Relaxed surfaces of Ti6O7 (P3121)

Miller indices refer to the conventional cell with roughly a = 5.8 Å, c = 14.5 Å. A slab's termination, or an adsorbate's site, needn't be the most stable one. Unless it was free, the lattice is the bulk crystal's, which may come from another functional.

A (10-12) slab (63 O and 54 Ti atoms), relaxed in r2SCAN with the first 39 atoms held:
117
Lattice="5.7537 0 0 0 17.5596 0 0 0 25.1428" pbc="T T F"
O 5.317 0.69 11.502
Ti 3.853 2.06 11.453
Ti 0.992 2.163 11.472
O 5.239 3.605 11.526
Ti 3.752 5.077 11.546
O 2.335 6.524 11.529
Ti 0.875 7.967 11.544
O 5.315 9.489 11.486
O 2.433 15.311 11.527
Ti 0.963 16.821 11.504
Ti 3.886 16.816 11.498
O 2.438 3.555 11.603
O 5.212 6.52 11.56
O 2.362 9.438 11.563
Ti 3.869 10.881 11.617
Ti 0.976 10.983 11.637
O 2.44 12.354 11.588
Ti 1.009 13.787 11.592
Ti 3.84 13.782 11.585
O 5.31 15.292 11.563
O 3.77 2.246 13.502
Ti 2.358 6.478 13.535
O 0.999 16.854 13.538
Ti 2.452 0.719 13.553
O 0.959 2.207 13.563
Ti 5.215 3.648 13.633
O 0.878 5.108 13.596
Ti 5.215 6.568 13.559
O 0.959 8.009 13.629
Ti 2.452 9.497 13.639
O 3.855 10.921 13.642
Ti 5.296 12.315 13.559
O 0.877 13.888 13.596
O 3.968 13.888 13.596
Ti 5.296 15.461 13.633
O 3.855 16.855 13.55
Ti 2.358 3.738 13.657
O 3.77 7.97 13.69
O 0.999 10.922 13.654
O 2.419 3.523 7.139
O 2.561 12.57 7.086
O 5.432 0.65 7.191
O 5.423 15.202 7.222
O 2.588 0.517 7.284
Ti 0.805 4.816 7.409
O 2.178 6.426 7.399
O 5.239 6.363 7.373
O 5.187 9.428 7.386
O 2.332 9.46 7.418
Ti 3.996 2.169 7.479
Ti 3.729 5.061 7.487
Ti 0.892 8.07 7.482
Ti 3.786 10.709 7.522
O 5.221 12.367 7.47
Ti 1.158 16.549 7.519
Ti 1.068 2.037 7.585
Ti 1.048 13.638 7.554
Ti 3.888 13.898 7.554
Ti 4.03 16.69 7.616
Ti 2.465 0.709 9.45
O 3.881 2.136 9.429
Ti 5.305 3.576 9.402
O 0.846 5.094 9.362
Ti 5.243 9.322 9.413
Ti 2.329 9.41 9.435
Ti 2.454 15.135 9.442
O 1.008 2.131 9.484
O 3.766 5.069 9.451
Ti 2.277 6.541 9.489
Ti 5.191 6.597 9.513
O 3.74 7.96 9.475
O 3.821 10.881 9.488
Ti 5.33 12.311 9.507
O 1.002 13.739 9.514
O 3.931 13.782 9.525
O 1.121 16.708 9.458
O 3.841 16.718 9.505
O 0.899 10.827 9.594
O 2.382 0.767 15.645
O 2.419 6.63 15.589
O 5.314 12.454 15.605
Ti 0.991 13.991 15.626
Ti 3.86 13.993 15.623
O 2.433 15.399 15.61
Ti 0.975 16.762 15.592
Ti 3.871 16.832 15.608
O 5.312 0.723 15.713
Ti 0.869 2.251 15.672
O 2.329 3.692 15.69
O 5.173 3.666 15.65
Ti 3.736 5.149 15.676
O 5.247 6.565 15.684
Ti 0.986 8.03 15.745
O 5.313 9.494 15.693
Ti 0.93 10.938 15.717
Ti 3.935 10.941 15.749
O 2.434 12.443 15.702
Ti 3.825 8.138 15.771
Ti 2.366 0.795 17.61
Ti 5.2 3.607 17.603
Ti 2.298 3.747 17.642
O 1.223 10.947 17.576
O 3.648 10.99 17.62
Ti 2.433 12.662 17.637
Ti 5.299 15.262 17.574
Ti 5.266 0.907 17.66
O 3.821 5.072 17.714
Ti 5.311 6.73 17.651
Ti 2.44 9.338 17.73
O 0.987 13.93 17.686
O 3.863 13.938 17.677
O 0.877 17.001 17.721
O 3.916 16.953 17.675
O 0.989 7.976 17.777
O 3.898 8.003 17.798
O 3.72 2.256 17.956
O 0.783 4.886 18.072

A (0001) slab (21 O and 18 Ti atoms), relaxed in r2SCAN with the first 17 atoms held:
39
Lattice="5.7537 0 0 -2.8768 4.9828 0 0 0 29.1578" pbc="T T F"
O -0.438 0.759 12.169
O 2.362 0.852 12.167
O -1.984 3.436 12.169
O 0.959 3.363 12.172
Ti 0.875 1.67 13.39
Ti -0.538 4.123 13.398
Ti 2.358 4.155 13.485
O 3.755 0 14.579
O -0.542 2.505 14.572
O 2.335 2.478 14.586
Ti 5.235 0.827 15.672
Ti 2.339 0.859 15.76
Ti 3.752 3.312 15.768
O 0.893 1.547 16.989
O 3.835 1.619 16.986
O -0.515 4.131 16.991
O 2.438 4.223 16.989
O -0.432 2.551 7.64
O 2.419 4.2 7.694
Ti -0.455 0.88 8.694
Ti -1.893 3.371 8.693
Ti 0.986 3.372 8.714
O 1.015 1.706 9.724
O 3.833 1.693 9.726
O -0.44 4.232 9.722
Ti 0.944 0.023 10.848
Ti 3.898 0.064 10.943
Ti 2.453 2.57 10.939
Ti -0.424 2.413 18.219
Ti 1.02 4.919 18.215
Ti -1.932 4.96 18.31
O 2.437 0.751 19.436
O -1.863 3.276 19.433
O 0.955 3.29 19.432
Ti 3.86 1.612 20.444
Ti 0.981 1.612 20.464
Ti 2.421 4.103 20.463
O 5.293 0.783 21.463
O 2.443 2.432 21.518

A (10-11) slab (63 O and 54 Ti atoms), relaxed in r2SCAN with the first 47 atoms held:
117
Lattice="5.7537 0 0 2.8768 15.2923 0 0 0 28.8326" pbc="T T F"
Ti 2.419 2.18 11.674
Ti 6.629 9.693 11.672
O 2.335 8.298 12.046
O 1.091 0.655 12.061
O 3.754 0.655 12.061
O 5.212 8.303 12.076
Ti 3.752 6.909 12.45
Ti 5.296 14.422 12.448
O 5.239 5.486 12.825
O 2.438 5.458 12.913
O 3.855 13.101 12.901
O 6.753 13.105 12.912
Ti 3.853 3.978 13.169
Ti 0.992 4.082 13.161
Ti 2.452 11.728 13.281
O 5.317 2.671 13.584
O 3.77 10.271 13.739
O 6.712 10.293 13.67
Ti 0.963 1.296 13.97
Ti 3.886 1.289 13.965
Ti 2.358 8.792 13.99
Ti 5.215 8.886 13.989
O 6.632 7.489 14.416
O 5.31 15.14 14.396
O 8.187 15.131 14.436
Ti 5.215 6.092 14.844
Ti 2.358 6.185 14.842
Ti 3.886 13.689 14.868
Ti 6.717 13.682 14.863
O 3.77 4.707 15.093
O 0.959 4.685 15.163
O 5.317 12.307 15.248
Ti 2.452 3.25 15.552
Ti 6.746 10.896 15.672
Ti 3.853 11 15.664
O 0.999 1.873 15.921
O 3.855 1.877 15.932
O 2.438 9.52 15.919
O 5.239 9.492 16.007
Ti 5.296 0.556 16.385
Ti 3.752 8.069 16.383
O 2.335 6.68 16.787
O 5.212 6.675 16.757
O 3.754 14.323 16.772
O 6.845 14.323 16.772
Ti 6.629 5.285 17.16
Ti 2.419 12.798 17.159
O 4.443 2.149 7.348
Ti 6.556 8.196 7.823
O 6.662 10.025 7.801
Ti 5.129 0.486 7.851
O 2.176 6.919 8.047
O 5.118 6.908 8.065
O 3.834 14.774 8.107
O 6.629 14.662 8.191
O 2.328 4.162 8.632
Ti 6.469 5.442 8.586
Ti 3.659 5.687 8.597
Ti 5.184 13.462 8.654
Ti 3.986 2.919 8.994
O 3.874 11.855 8.965
O 6.604 12.061 9.087
Ti 2.243 10.548 9.239
Ti 5.312 10.453 9.261
Ti 1.045 2.899 9.499
O 3.708 9.146 9.528
O 5.397 1.439 9.601
O 2.496 1.465 9.699
Ti 2.217 7.761 10.066
Ti 5.136 7.833 10.083
Ti 3.903 15.251 10.147
Ti 3.874 0.02 10.172
O 6.53 6.313 10.35
O 3.715 6.314 10.443
O 8.184 13.941 10.558
Ti 5.214 4.838 10.829
Ti 3.833 12.52 10.941
Ti 6.705 12.633 10.965
O 3.834 3.476 11.143
O 2.344 11.108 11.249
O 5.295 11.118 11.18
O 0.95 3.508 11.277
O 2.37 3.875 17.579
O 6.741 11.496 17.634
O 5.318 3.848 17.661
O 3.846 11.493 17.661
Ti 0.985 2.344 17.863
Ti 3.857 2.461 17.897
Ti 5.308 10.174 18.05
O 2.445 1.037 18.27
O 3.781 8.648 18.389
O 6.587 8.648 18.472
Ti 3.844 14.975 18.636
Ti 6.771 15.005 18.648
Ti 5.193 7.126 18.756
Ti 2.286 7.202 18.767
O 5.31 13.6 19.04
O 8.204 13.435 19.118
O 3.754 5.811 19.304
Ti 2.283 4.396 19.586
Ti 5.34 4.5 19.585
Ti 4.011 11.997 19.641
Ti 6.655 12.063 19.567
O 0.9 2.887 19.761
O 3.915 3.096 19.867
Ti 5.294 1.462 20.162
Ti 3.712 9.264 20.226
Ti 6.59 9.451 20.249
O 2.397 10.803 20.259
O 0.931 0.16 20.666
O 3.899 0.192 20.683
O 2.268 7.995 20.788
O 5.188 8.058 20.794
Ti 5.302 14.396 20.862
O 0.939 4.926 21.034
Ti 6.609 6.753 21.02
O 5.324 12.488 21.139

A (10-11) slab (63 O and 54 Ti atoms), relaxed in r2SCAN with the first 47 atoms held:
117
Lattice="5.7537 0 0 2.8768 15.2923 0 0 0 28.8629" pbc="T T F"
Ti 5.296 0.556 11.689
Ti 3.752 8.069 11.687
O 2.335 6.68 12.091
O 5.212 6.675 12.061
O 3.754 14.323 12.076
O 6.845 14.323 12.076
Ti 6.629 5.285 12.465
Ti 2.419 12.798 12.463
O 2.362 3.863 12.84
O 5.315 3.835 12.928
O 3.876 11.481 12.927
O 6.732 11.477 12.916
Ti 0.976 2.354 13.184
Ti 3.869 2.459 13.176
Ti 5.329 10.105 13.296
O 2.44 1.047 13.599
O 3.835 8.669 13.685
O 6.647 8.647 13.754
Ti 5.235 7.169 14.006
Ti 2.339 7.262 14.004
Ti 3.886 14.958 13.98
Ti 6.717 14.965 13.985
O 3.755 5.865 14.431
O 8.187 13.516 14.411
O 5.31 13.507 14.451
Ti 2.339 4.468 14.859
Ti 5.235 4.562 14.857
Ti 3.84 12.058 14.878
Ti 6.763 12.065 14.883
O 0.893 3.083 15.108
O 3.835 3.062 15.178
O 2.44 10.684 15.264
Ti 5.329 1.626 15.567
Ti 3.869 9.272 15.687
Ti 6.729 9.376 15.679
O 3.876 0.249 15.936
O 0.978 0.253 15.947
O 5.315 7.896 15.935
O 2.362 7.868 16.022
Ti 6.629 6.445 16.398
Ti 5.296 14.225 16.4
O 2.335 5.051 16.772
O 5.212 5.056 16.802
O 3.968 12.7 16.787
O 6.63 12.7 16.787
Ti 3.752 3.662 17.176
Ti 5.296 11.174 17.174
O 1.647 0.543 7.363
O 2.841 8.235 7.379
Ti 3.538 6.598 7.691
Ti 5.199 14.16 7.871
O 4.988 5.351 8.024
O 2.197 5.289 8.08
O 6.776 13.154 8.132
O 3.826 13.034 8.193
O 5.183 2.556 8.64
Ti 3.552 3.83 8.585
Ti 6.467 4.099 8.61
Ti 2.399 11.821 8.651
O 6.839 10.297 8.945
Ti 1.128 1.315 8.986
O 3.848 10.286 9.005
Ti 2.472 8.798 9.123
Ti 5.35 9.037 9.414
Ti 3.919 1.281 9.522
O 6.61 7.538 9.574
O 5.399 15.099 9.624
O 8.27 15.139 9.709
Ti 5.04 6.216 10.034
Ti 2.253 6.208 10.115
Ti 6.797 13.632 10.159
Ti 3.88 13.671 10.187
O 3.641 4.714 10.332
O 6.564 4.717 10.457
O 5.344 12.304 10.552
Ti 2.321 3.226 10.838
Ti 6.792 10.901 10.954
Ti 3.877 10.998 10.95
O 0.953 1.862 11.152
O 2.485 9.495 11.16
O 3.824 1.896 11.291
O 5.283 9.496 11.312
O 5.299 2.235 17.546
O 3.861 9.858 17.646
O 2.503 2.222 17.71
O 6.718 9.862 17.684
Ti 3.9 0.724 17.909
Ti 1.053 0.834 17.909
Ti 2.413 8.539 18.067
O 8.235 14.719 18.307
O 6.616 6.998 18.403
O 3.685 7.004 18.527
Ti 3.914 13.381 18.669
Ti 6.735 13.367 18.652
Ti 2.294 5.499 18.754
Ti 5.086 5.503 18.831
O 5.347 11.819 19.135
O 2.44 11.982 19.06
O 0.891 4.165 19.292
Ti 5.396 2.654 19.45
Ti 3.792 10.435 19.555
Ti 2.502 2.901 19.743
Ti 6.902 10.356 19.677
O 1.134 1.395 19.926
O 3.89 1.407 19.867
Ti 6.496 7.599 20.239
Ti 5.368 15.159 20.215
Ti 3.648 7.822 20.292
O 5.24 9.156 20.268
O 6.753 13.84 20.69
O 3.964 13.857 20.695
O 2.244 6.419 20.8
O 5.056 6.32 20.851
Ti 2.485 12.77 20.881
O 2.486 10.848 21.145
Ti 3.575 5.1 21.17
O 2.9 3.455 21.485

A (10-10) slab (63 O and 54 Ti atoms), relaxed in r2SCAN:
117
Lattice="5.7537 0 0 0 14.4578 0 0 0 29.7211" pbc="T T F"
O 2.775 9.594 7.362
O 2.605 2.005 7.533
Ti 5.186 5.697 7.587
O 3.785 4.697 8.128
O 0.96 4.796 8.147
Ti 3.614 8.189 8.134
O 1.003 11.965 8.336
Ti 1.212 1.045 8.442
O 3.897 11.918 8.388
Ti 4.08 1.319 8.505
Ti 2.422 10.776 8.735
Ti 2.348 3.676 8.89
O 5.212 7.187 8.924
O 5.39 14.374 8.981
O 2.357 7.141 9.05
Ti 5.35 10.922 9.138
O 0.94 9.618 9.706
O 1.07 2.36 9.822
Ti 3.807 5.863 9.847
Ti 0.894 5.972 9.815
O 3.788 2.451 9.933
Ti 3.877 13.341 9.853
Ti 0.995 13.196 9.981
Ti 5.145 8.478 10.601
Ti 2.344 8.563 10.635
O 2.475 12.009 10.568
Ti 2.414 1.035 10.736
O 5.277 4.773 10.685
O 5.238 11.999 10.754
O 3.716 7.239 11.375
Ti 0.958 3.609 11.465
Ti 3.843 3.637 11.53
O 0.934 7.259 11.455
Ti 3.718 10.809 11.571
O 0.976 14.414 11.613
O 3.884 14.435 11.576
Ti 2.411 6.016 12.323
O 2.289 9.649 12.333
O 5.182 9.618 12.312
O 2.399 2.386 12.362
O 5.289 2.398 12.397
Ti 5.299 13.243 12.389
O 0.978 4.822 13.12
O 3.823 4.842 13.153
Ti 0.829 8.462 13.165
O 3.812 12.041 13.246
Ti 0.976 1.174 13.29
Ti 3.831 1.163 13.272
O 0.866 12.033 13.319
Ti 5.281 3.728 13.995
O 2.321 7.238 13.998
Ti 5.214 10.717 14.039
Ti 2.298 10.804 14.008
O 5.288 7.232 14.093
O 2.418 14.449 14.074
Ti 0.945 5.919 14.826
Ti 3.838 6.026 14.781
O 0.868 2.41 14.861
O 3.95 2.41 14.861
O 3.722 9.639 14.861
Ti 3.838 13.251 14.94
Ti 0.945 13.358 14.895
O 2.418 4.828 15.647
O 5.288 12.045 15.628
Ti 5.281 1.091 15.726
Ti 2.298 8.473 15.713
Ti 5.214 8.56 15.682
O 2.321 12.039 15.723
Ti 0.976 3.645 16.431
Ti 3.831 3.656 16.449
O 0.866 7.244 16.402
O 3.812 7.236 16.475
Ti 0.829 10.815 16.556
O 3.823 14.435 16.568
O 0.978 14.455 16.601
O 5.289 2.422 17.324
Ti 5.299 6.034 17.332
O 2.399 2.433 17.359
O 2.289 9.628 17.388
O 5.182 9.659 17.409
Ti 2.411 13.261 17.398
O 3.884 4.842 18.145
O 0.976 4.863 18.108
Ti 3.843 1.183 18.191
Ti 3.718 8.468 18.151
Ti 0.958 1.21 18.256
O 0.934 12.018 18.266
O 3.716 12.038 18.346
O 5.277 0.047 19.037
Ti 2.414 3.785 18.985
O 5.238 7.278 18.967
Ti 2.344 10.714 19.086
Ti 5.145 10.799 19.12
O 2.475 7.268 19.153
Ti 0.995 6.081 19.74
O 3.788 2.368 19.788
O 1.07 2.46 19.899
Ti 3.877 5.936 19.868
Ti 0.894 13.305 19.906
Ti 3.807 13.414 19.874
O 0.94 9.659 20.015
Ti 5.35 8.355 20.583
O 5.39 4.903 20.74
O 2.357 12.136 20.671
Ti 2.348 1.143 20.831
O 5.212 12.09 20.798
Ti 2.422 8.501 20.986
Ti 4.08 3.501 21.216
Ti 1.212 3.774 21.279
O 3.897 7.359 21.333
O 1.003 7.312 21.385
O 0.96 0.024 21.574
O 3.785 0.122 21.593
Ti 3.614 11.088 21.587
Ti 5.186 13.58 22.134
O 2.605 2.814 22.188
O 2.775 9.683 22.359

A (20-21) slab (105 O and 90 Ti atoms), relaxed in r2SCAN with the first 69 atoms held:
195
Lattice="5.7537 0 0 2.8768 29.3417 0 0 0 27.0184" pbc="T T F"
Ti 3.886 16.708 11.604
Ti 6.717 16.716 11.607
Ti 5.296 2.126 11.655
Ti 0.875 6.918 11.661
Ti 5.329 11.808 11.708
Ti 5.215 21.59 11.7
Ti 2.358 21.682 11.684
Ti 6.746 26.464 11.746
Ti 3.853 26.566 11.721
O 3.77 20.263 12.169
O 6.712 20.253 12.241
O 8.192 25.146 12.212
O 0.877 0.682 12.282
O 3.968 0.682 12.282
O 2.362 5.574 12.26
O 3.835 10.454 12.322
O 2.433 15.354 12.261
O 5.31 15.352 12.302
O 5.239 25.132 12.303
O 5.315 5.56 12.352
O 6.647 10.443 12.394
Ti 0.976 4.141 12.842
Ti 3.869 4.242 12.817
Ti 5.235 9.024 12.88
Ti 2.339 9.116 12.863
Ti 2.452 18.898 12.856
Ti 3.752 23.788 12.902
Ti 8.173 28.581 12.908
Ti 3.84 13.991 12.956
Ti 6.763 13.998 12.959
O 6.753 17.599 13.44
O 2.44 2.917 13.461
O 3.755 7.806 13.509
O 3.855 17.604 13.451
O 2.335 22.482 13.524
O 5.212 22.472 13.495
O 2.44 12.696 13.557
O 6.732 27.35 13.568
O 3.876 27.355 13.578
Ti 1.009 1.614 14.059
Ti 3.84 1.622 14.063
Ti 5.235 6.588 14.139
Ti 5.296 16.373 14.11
Ti 6.629 21.166 14.116
Ti 2.339 6.496 14.156
Ti 3.869 11.37 14.202
Ti 6.729 11.472 14.177
Ti 5.329 26.056 14.163
O 0.893 5.169 14.624
O 5.31 0.26 14.716
O 3.835 5.159 14.696
O 5.315 10.052 14.667
O 3.968 14.93 14.737
O 6.63 14.93 14.737
O 2.362 19.822 14.716
O 2.433 0.258 14.757
O 2.362 10.038 14.758
O 5.315 19.808 14.807
O 3.835 24.701 14.777
O 6.647 24.691 14.85
Ti 5.329 3.804 15.311
Ti 6.729 18.388 15.297
Ti 3.869 18.49 15.272
Ti 5.235 23.272 15.335
Ti 2.339 23.364 15.318
Ti 0.875 8.694 15.357
Ti 5.296 13.487 15.363
Ti 3.84 28.238 15.411
Ti 6.763 28.246 15.415
O 2.37 5.137 6.825
O 3.902 10.957 7.421
O 2.44 15.819 7.397
O 5.279 6.228 7.478
O 6.793 11.183 7.564
O 2.477 1.864 7.709
Ti 0.932 4.964 7.948
Ti 3.855 4.95 7.873
Ti 2.448 9.976 8.051
Ti 5.356 10.003 8.106
O 5.298 3.529 8.188
Ti 3.899 14.916 8.204
Ti 6.753 14.865 8.198
Ti 5.239 19.513 8.196
Ti 5.38 29.328 8.247
Ti 6.615 24.364 8.259
O 0.987 8.579 8.353
O 5.326 13.507 8.449
O 3.816 18.432 8.486
O 6.741 18.504 8.5
O 2.328 23.31 8.515
O 5.129 23.347 8.55
O 3.895 28.291 8.599
O 6.849 28.265 8.591
Ti 1.104 2.469 9.131
Ti 3.785 2.488 9.145
Ti 5.219 7.362 9.086
Ti 2.384 17.28 9.072
Ti 3.703 22.134 9.159
Ti 8.282 27.089 9.241
Ti 2.353 7.53 9.311
Ti 6.751 12.245 9.256
Ti 3.927 12.336 9.267
O 3.69 6.046 9.496
O 0.982 5.989 9.698
O 2.514 10.918 9.742
O 5.316 1.177 9.834
O 3.782 15.83 9.809
O 6.803 15.824 9.795
O 5.213 20.709 9.753
O 6.756 25.593 9.775
O 2.429 1.031 9.937
O 5.315 10.849 9.866
O 2.437 20.684 9.862
O 3.773 25.575 9.903
Ti 2.432 4.57 10.287
Ti 2.417 14.318 10.393
Ti 3.825 19.237 10.393
Ti 6.733 19.354 10.377
Ti 2.397 24.118 10.421
Ti 5.233 24.231 10.424
Ti 3.842 9.52 10.478
Ti 6.771 29.043 10.534
Ti 3.845 29.051 10.553
O 0.978 3.34 10.946
O 3.884 3.367 10.96
O 5.241 8.201 10.998
O 5.31 18.009 11.008
O 2.337 8.26 11.066
O 3.887 13.124 11.089
O 6.734 13.107 11.099
O 6.632 22.904 11.065
O 5.332 27.78 11.105
O 0.981 2.506 15.92
O 3.887 2.489 15.93
O 2.455 17.174 15.913
O 2.338 7.352 15.952
O 5.241 7.411 16.021
O 3.755 22.05 15.953
O 8.187 26.946 16.01
O 3.884 12.245 16.059
O 6.732 12.273 16.072
Ti 3.843 6.092 16.54
Ti 3.894 15.911 16.485
Ti 6.722 15.903 16.466
Ti 2.417 1.295 16.625
Ti 2.356 20.724 16.594
Ti 5.274 20.836 16.597
Ti 3.856 25.601 16.641
Ti 6.702 25.717 16.626
Ti 2.432 11.042 16.731
O 2.429 14.582 17.081
O 6.65 19.379 17.115
O 5.317 4.764 17.152
O 5.315 14.436 17.184
O 3.879 19.362 17.243
O 5.314 24.27 17.156
O 3.926 29.13 17.223
O 6.659 29.124 17.21
O 2.516 4.695 17.278
O 0.981 9.623 17.321
O 8.09 24.245 17.265
O 3.69 9.566 17.522
Ti 2.353 8.083 17.706
Ti 3.93 3.278 17.752
Ti 0.999 3.368 17.764
Ti 5.405 17.865 17.777
Ti 5.218 8.25 17.933
Ti 3.785 13.124 17.873
Ti 6.857 13.144 17.887
Ti 6.579 22.82 17.859
Ti 5.261 27.673 17.945
O 3.972 16.689 18.427
O 6.771 16.663 18.419
O 2.252 21.608 18.468
O 5.204 21.644 18.503
O 3.864 26.45 18.518
O 6.693 26.522 18.533
O 5.328 2.105 18.569
O 0.988 7.034 18.666
Ti 0.999 0.746 18.821
Ti 3.899 0.696 18.815
O 5.298 12.083 18.83
Ti 2.503 15.627 18.772
Ti 3.737 20.591 18.759
Ti 8.117 25.441 18.822
Ti 5.36 5.609 18.913
Ti 2.452 5.638 18.969
Ti 6.686 10.649 19.07
Ti 3.855 10.662 19.145
O 2.477 13.748 19.31
O 1.043 4.43 19.455
O 5.279 9.384 19.54
O 3.906 4.655 19.598
O 5.316 29.135 19.621
O 2.37 10.475 20.193

A (10-11) slab (63 O and 54 Ti atoms), relaxed in r2SCAN with the first 54 atoms held:
117
Lattice="5.7537 0 0 2.8768 15.2923 0 0 0 29.699" pbc="T T F"
Ti 5.296 0.556 11.689
Ti 3.752 8.069 11.687
O 2.335 6.68 12.091
O 5.212 6.675 12.061
O 3.754 14.323 12.076
O 6.845 14.323 12.076
Ti 6.629 5.285 12.465
Ti 2.419 12.798 12.463
O 2.362 3.863 12.84
O 5.315 3.835 12.928
O 3.876 11.481 12.927
O 6.732 11.477 12.916
Ti 0.976 2.354 13.184
Ti 3.869 2.459 13.176
Ti 5.329 10.105 13.296
O 2.44 1.047 13.599
O 3.835 8.669 13.685
O 6.647 8.647 13.754
Ti 5.235 7.169 14.006
Ti 2.339 7.262 14.004
Ti 3.886 14.958 13.98
Ti 6.717 14.965 13.985
O 3.755 5.865 14.431
O 8.187 13.516 14.411
O 5.31 13.507 14.451
Ti 2.339 4.468 14.859
Ti 5.235 4.562 14.857
Ti 3.84 12.058 14.878
Ti 6.763 12.065 14.883
O 0.893 3.083 15.108
O 3.835 3.062 15.178
O 2.44 10.684 15.264
Ti 5.329 1.626 15.567
Ti 3.869 9.272 15.687
Ti 6.729 9.376 15.679
O 3.876 0.249 15.936
O 0.978 0.253 15.947
O 5.315 7.896 15.935
O 2.362 7.868 16.022
Ti 6.629 6.445 16.398
Ti 5.296 14.225 16.4
O 2.335 5.051 16.772
O 5.212 5.056 16.802
O 3.968 12.7 16.787
O 6.63 12.7 16.787
Ti 3.752 3.662 17.176
Ti 5.296 11.174 17.174
O 2.438 2.211 17.639
O 5.239 2.239 17.551
O 3.855 9.854 17.627
O 6.753 9.858 17.638
Ti 3.853 0.731 17.895
Ti 0.992 0.835 17.887
Ti 2.452 8.481 18.007
O 2.888 8.227 7.394
Ti 3.611 6.601 7.679
O 2.274 5.287 8.065
O 5.069 5.357 8.051
O 5.236 2.531 8.613
Ti 3.637 3.829 8.558
Ti 0.813 4.047 8.589
Ti 2.508 11.564 8.75
O 6.855 10.286 8.927
O 3.951 10.299 8.986
Ti 2.54 8.751 9.175
Ti 1.074 1.392 9.351
Ti 5.394 8.991 9.44
O 5.348 15.135 9.421
Ti 3.869 1.296 9.477
O 6.661 7.517 9.599
O 8.258 15.167 9.661
Ti 5.059 6.219 10.033
Ti 2.296 6.197 10.118
Ti 3.923 13.816 10.216
Ti 6.782 13.776 10.196
O 3.697 4.72 10.333
O 6.599 4.732 10.44
O 5.363 12.407 10.462
Ti 2.386 3.276 10.807
Ti 6.847 10.963 10.923
Ti 3.898 11.064 10.918
O 0.983 1.876 11.231
O 2.523 9.529 11.155
O 3.841 1.901 11.277
O 5.307 9.541 11.304
O 8.204 14.72 18.284
O 6.678 7.001 18.406
O 3.72 7.004 18.5
Ti 3.882 13.381 18.69
Ti 6.752 13.375 18.683
Ti 2.328 5.535 18.753
Ti 5.148 5.585 18.783
O 5.32 11.883 19.095
O 2.44 11.92 19.18
O 0.893 4.186 19.266
Ti 5.369 2.688 19.442
Ti 3.899 10.483 19.623
Ti 6.701 10.472 19.63
Ti 2.473 2.913 19.707
O 3.849 1.436 19.831
O 1.101 1.427 19.896
O 5.299 9.103 19.959
Ti 5.326 15.138 20.219
Ti 3.797 7.87 20.459
Ti 6.592 7.708 20.618
O 5.156 6.318 20.75
O 2.332 6.378 20.708
O 3.888 13.928 20.669
O 6.759 13.918 20.666
Ti 2.451 12.721 20.971
Ti 3.645 5.103 21.14
O 2.938 3.475 21.428
O 3.674 11.185 21.445
O 6.942 11.152 21.397
Ti 2.459 9.814 22.1
O 3.69 8.451 22.173
O 6.82 8.505 22.161
